Relaxed crystal structures

CaMoO4 (F-43m), relaxed in r2SCAN:
{"group": "F-43m", "cell": {"a": 9.199}, "sites": [["Ca", "4a", 0, 0, 0], ["Mo", "4c", 0.25, 0.25, 0.25], ["O", "16e", 0.1393, 0.1393, 0.1393]]}
